Relaxed point defects in Te2SrBa (R-3m)

Each is one defect in a periodic cell, named by the atoms that it adds and removes. Nearby atoms may have rearranged, and its site needn't be the most stable one. Unless it was free, the lattice is the bulk crystal's, which may come from another functional.

One Te vacancy (Ba12Sr12Te23, charge +2), relaxed in r2SCAN+rVV10:
47
Lattice="9.6711 0 0 4.8355 8.3754 0 0 0 23.7161" pbc="T T T"
Te 9.66 5.579 1.78
Te 2.4 1.392 1.906
Te 7.281 1.386 1.92
Te 4.834 5.624 1.925
Ba 9.665 2.898 3.821
Ba 7.344 6.924 3.814
Ba 11.962 6.912 3.795
Ba 4.83 2.794 3.912
Te 4.835 0.017 6.029
Te 2.428 4.189 6.029
Te 7.243 4.188 6.022
Sr 9.674 5.591 7.904
Sr 2.599 1.507 8.067
Sr 7.093 1.498 8.057
Sr 4.839 5.409 8.055
Te 9.673 2.751 9.662
Te 7.22 7.007 9.667
Te 12.117 7.002 9.686
Te 4.845 2.806 9.932
Ba 0.003 0.006 11.886
Ba 7.315 4.229 11.947
Ba 12.044 4.22 11.95
Ba 9.672 8.334 11.95
Te 2.404 1.392 13.923
Te 7.25 1.399 13.914
Te 4.832 5.582 13.912
Te 9.67 5.588 13.988
Sr 4.835 2.795 15.821
Sr 9.671 2.781 15.844
Sr 7.239 6.99 15.844
Sr 12.106 6.993 15.843
Te 4.836 0.007 17.671
Te 9.672 0.004 17.677
Te 2.421 4.19 17.671
Te 7.252 4.189 17.67
Ba 2.404 1.391 19.727
Ba 7.257 1.392 19.725
Ba 4.832 5.591 19.725
Ba 9.667 5.584 19.735
Te 4.83 2.791 21.829
Te 9.663 2.796 21.861
Te 7.247 6.976 21.859
Te 12.089 6.982 21.855
Sr 4.826 0.032 23.615
Sr 2.441 4.167 23.616
Sr 7.206 4.164 23.618
Sr 9.666 0.001 23.658

One Ba vacancy (Ba11Sr12Te24, charge -2), relaxed in r2SCAN+rVV10:
47
Lattice="9.6711 0 0 4.8355 8.3754 0 0 0 23.7161" pbc="T T T"
Sr 2.417 4.186 -0.002
Sr 7.252 4.186 -0.001
Sr 4.835 8.374 -0.001
Sr 9.67 8.374 -0.001
Te 2.414 1.393 1.859
Te 7.259 1.393 1.857
Te 4.836 5.59 1.856
Te 9.673 5.583 1.86
Ba 4.842 2.796 3.98
Ba 9.675 2.803 4.001
Ba 7.264 6.977 3.999
Ba 12.089 6.98 3.996
Te 4.831 0.022 5.999
Te 2.438 4.17 5.999
Te 7.229 4.171 6
Te 4.833 8.369 6.005
Sr 2.38 1.371 8.008
Sr 7.311 1.371 8.017
Sr 4.845 5.643 8.02
Sr 9.679 5.587 7.96
Te 9.674 2.828 9.74
Te 7.288 6.958 9.742
Te 12.061 6.958 9.736
Te 4.839 2.788 9.75
Ba 2.419 4.183 11.856
Ba 7.255 4.183 11.856
Ba 9.673 8.37 11.857
Te 2.45 1.407 13.979
Te 7.219 1.409 13.974
Te 4.835 5.539 13.971
Te 9.671 5.576 13.964
Sr 9.665 2.724 15.694
Sr 7.2 6.996 15.697
Sr 12.129 6.995 15.705
Sr 4.83 2.782 15.755
Te 7.279 4.2 17.715
Te 12.07 4.201 17.715
Te 9.675 8.348 17.715
Te 4.838 8.373 17.707
Ba 2.416 1.391 19.718
Ba 7.243 1.392 19.715
Ba 4.831 5.568 19.715
Ba 9.665 5.575 19.735
Te 4.833 2.787 21.852
Te 9.668 2.781 21.857
Te 7.246 6.979 21.857
Te 12.092 6.98 21.857

One Sr vacancy (Ba12Sr11Te24, charge -2), relaxed in r2SCAN+rVV10:
47
Lattice="9.6711 0 0 4.8355 8.3754 0 0 0 23.7161" pbc="T T T"
Te 2.474 1.429 1.897
Te 7.209 1.426 1.896
Te 4.841 5.53 1.895
Te 9.676 5.586 1.875
Ba 9.667 2.734 3.817
Ba 7.208 6.999 3.821
Ba 12.117 6.991 3.833
Ba 4.832 2.786 3.92
Te 7.284 4.204 6.063
Te 12.058 4.201 6.062
Te 9.669 8.339 6.062
Te 4.836 8.374 6.05
Sr 2.418 1.392 7.854
Sr 7.245 1.395 7.851
Sr 4.832 5.573 7.851
Sr 9.669 5.579 7.876
Te 4.839 2.793 9.778
Te 9.676 2.785 9.785
Te 7.251 6.985 9.785
Te 12.101 6.986 9.785
Ba 4.838 -0.001 11.852
Ba 2.42 4.187 11.852
Ba 7.256 4.187 11.852
Ba 4.838 8.374 11.852
Te 2.411 1.388 13.92
Te 7.261 1.387 13.919
Te 4.836 5.587 13.921
Te 9.672 5.581 13.927
Sr 4.844 2.794 15.83
Sr 9.679 2.802 15.854
Sr 7.267 6.979 15.854
Sr 12.095 6.98 15.851
Te 4.845 0.034 17.645
Te 2.454 4.173 17.645
Te 7.229 4.17 17.643
Te 0.007 0.001 17.654
Ba 9.682 5.588 19.788
Ba 2.397 1.383 19.873
Ba 7.306 1.377 19.885
Ba 4.845 5.642 19.89
Te 4.837 2.789 21.834
Te 9.674 2.842 21.812
Te 7.304 6.949 21.812
Te 12.038 6.948 21.811
Sr 4.837 -0.001 23.712
Sr 2.421 4.188 23.711
Sr 7.258 4.185 23.711

One interstitial Te atom (Ba12Sr12Te25, charge -2), loosely relaxed in r2SCAN+rVV10:
49
Lattice="9.6711 0 0 4.8355 8.3754 0 0 0 23.7161" pbc="T T T"
Sr 7.148 4.126 0.051
Sr 11.917 4.061 0.171
Sr 9.479 8.293 0.161
Te 2.299 1.325 2.033
Te 7.183 1.399 1.964
Te 4.808 5.519 1.966
Te 9.486 5.479 2.036
Ba 12.012 6.931 3.885
Ba 9.578 2.736 4.025
Ba 4.785 2.756 3.984
Ba 7.164 6.924 4.029
Te 12.051 4.177 6.048
Te 9.646 8.34 6.049
Te 7.212 4.158 6.094
Te 14.441 8.332 6.06
Sr 2.402 1.383 7.891
Sr 7.247 1.385 7.894
Sr 4.828 5.575 7.895
Sr 9.662 5.573 7.903
Te 4.866 2.801 9.685
Te 9.682 2.788 9.729
Te 7.261 6.986 9.729
Te 12.12 6.991 9.691
Ba 4.921 0.036 11.771
Ba 2.5 4.231 11.767
Ba 7.295 4.21 11.846
Ba 0.034 0.017 11.864
Te 2.541 1.458 13.672
Te 7.28 1.411 13.839
Te 4.864 5.594 13.833
Te 9.812 5.647 13.756
Sr 9.82 2.907 15.592
Sr 7.451 7.03 15.574
Sr 4.88 2.82 15.711
Sr 12.224 7.067 16.013
Te 0.396 0.193 17.061
Te 7.424 4.287 17.425
Te 4.691 0.142 17.561
Te 2.47 4.006 17.573
Te 12.648 7.346 19.251
Ba 2.189 1.265 19.661
Ba 5.074 5.187 19.747
Ba 7.001 1.856 19.774
Ba 9.851 5.693 19.79
Te 9.575 2.782 21.893
Te 7.195 6.9 21.892
Te 4.591 2.669 22.036
Te 11.879 6.852 22.543
Sr 14.406 8.312 23.712

One interstitial Ba atom (Ba13Sr12Te24, charge +2), loosely relaxed in r2SCAN+rVV10:
49
Lattice="9.6711 0 0 4.8355 8.3754 0 0 0 23.7161" pbc="T T T"
Sr 0.018 0.017 0.221
Sr 4.844 0.054 0.168
Sr 2.468 4.17 0.167
Sr 7.212 4.167 0.162
Te 9.672 5.584 1.874
Te 2.437 1.407 1.954
Te 7.248 1.403 1.955
Te 4.838 5.579 1.956
Ba 4.84 2.795 4.025
Ba 9.673 2.806 3.994
Ba 7.268 6.974 3.994
Ba 12.075 6.971 3.994
Te 7.256 4.188 6.035
Te 12.082 4.185 6.036
Te 4.832 8.37 6.023
Te 9.668 8.368 6.036
Sr 2.411 1.388 7.817
Sr 7.251 1.389 7.817
Sr 4.831 5.579 7.817
Sr 9.667 5.577 7.821
Te 4.838 2.791 9.692
Te 9.671 2.797 9.689
Te 7.26 6.972 9.687
Te 12.081 6.971 9.686
Ba 2.413 4.173 11.65
Ba 9.661 8.368 11.646
Ba 14.494 8.36 11.609
Ba 7.24 4.174 11.655
Te 2.417 1.385 13.779
Te 7.233 1.382 13.778
Te 4.823 5.565 13.778
Te 9.67 5.581 13.821
Sr 9.651 2.465 15.571
Sr 4.814 2.769 15.62
Sr 6.966 7.114 15.585
Sr 12.352 7.121 15.616
Ba 9.651 5.559 17
Te 0.004 0.004 17.712
Te 4.85 0.226 17.737
Te 2.636 4.084 17.728
Te 7.023 4.058 17.699
Ba 2.406 1.395 19.913
Ba 7.281 1.402 19.927
Ba 4.851 5.607 19.931
Ba 9.712 5.622 20.422
Te 4.826 2.783 21.908
Te 9.668 2.734 21.996
Te 7.194 7.01 22.001
Te 12.172 7.025 22.013

One interstitial Sr atom (Ba12Sr13Te24, charge +2), relaxed in r2SCAN+rVV10:
49
Lattice="9.6711 0 0 4.8355 8.3754 0 0 0 23.7161" pbc="T T T"
Sr 4.836 0.046 0.148
Sr 2.456 4.176 0.147
Sr 7.212 4.172 0.147
Sr 9.676 0.015 0.2
Te 2.431 1.408 1.936
Te 7.238 1.405 1.941
Te 4.832 5.577 1.943
Te 9.668 5.585 1.873
Ba 4.834 2.795 4.019
Ba 9.67 2.803 3.99
Ba 7.262 6.976 3.989
Ba 12.075 6.974 3.992
Te 7.254 4.187 6.036
Te 12.081 4.184 6.039
Te 9.666 8.369 6.04
Te 14.503 8.372 6.029
Sr 2.416 1.39 7.828
Sr 7.25 1.39 7.827
Sr 4.832 5.576 7.827
Sr 9.667 5.577 7.825
Te 4.844 2.791 9.724
Te 9.677 2.8 9.701
Te 7.267 6.969 9.699
Te 12.081 6.969 9.701
Ba 4.83 8.36 11.627
Ba 2.411 4.176 11.679
Ba 7.255 4.178 11.678
Ba 9.664 8.359 11.675
Te 2.434 1.393 13.808
Te 7.234 1.393 13.802
Te 4.838 5.554 13.8
Te 9.678 5.581 13.911
Sr 9.663 2.471 15.593
Sr 6.979 7.116 15.607
Sr 12.36 7.12 15.618
Sr 4.831 2.774 15.668
Sr 9.671 5.566 16.967
Te 0.001 0 17.72
Te 4.842 0.117 17.708
Te 2.539 4.121 17.696
Te 7.14 4.122 17.69
Ba 2.403 1.396 19.895
Ba 7.271 1.402 19.901
Ba 4.84 5.599 19.901
Ba 9.687 5.616 20.362
Te 4.822 2.784 21.883
Te 9.663 2.734 21.973
Te 7.18 7.009 21.977
Te 12.155 7.02 21.979
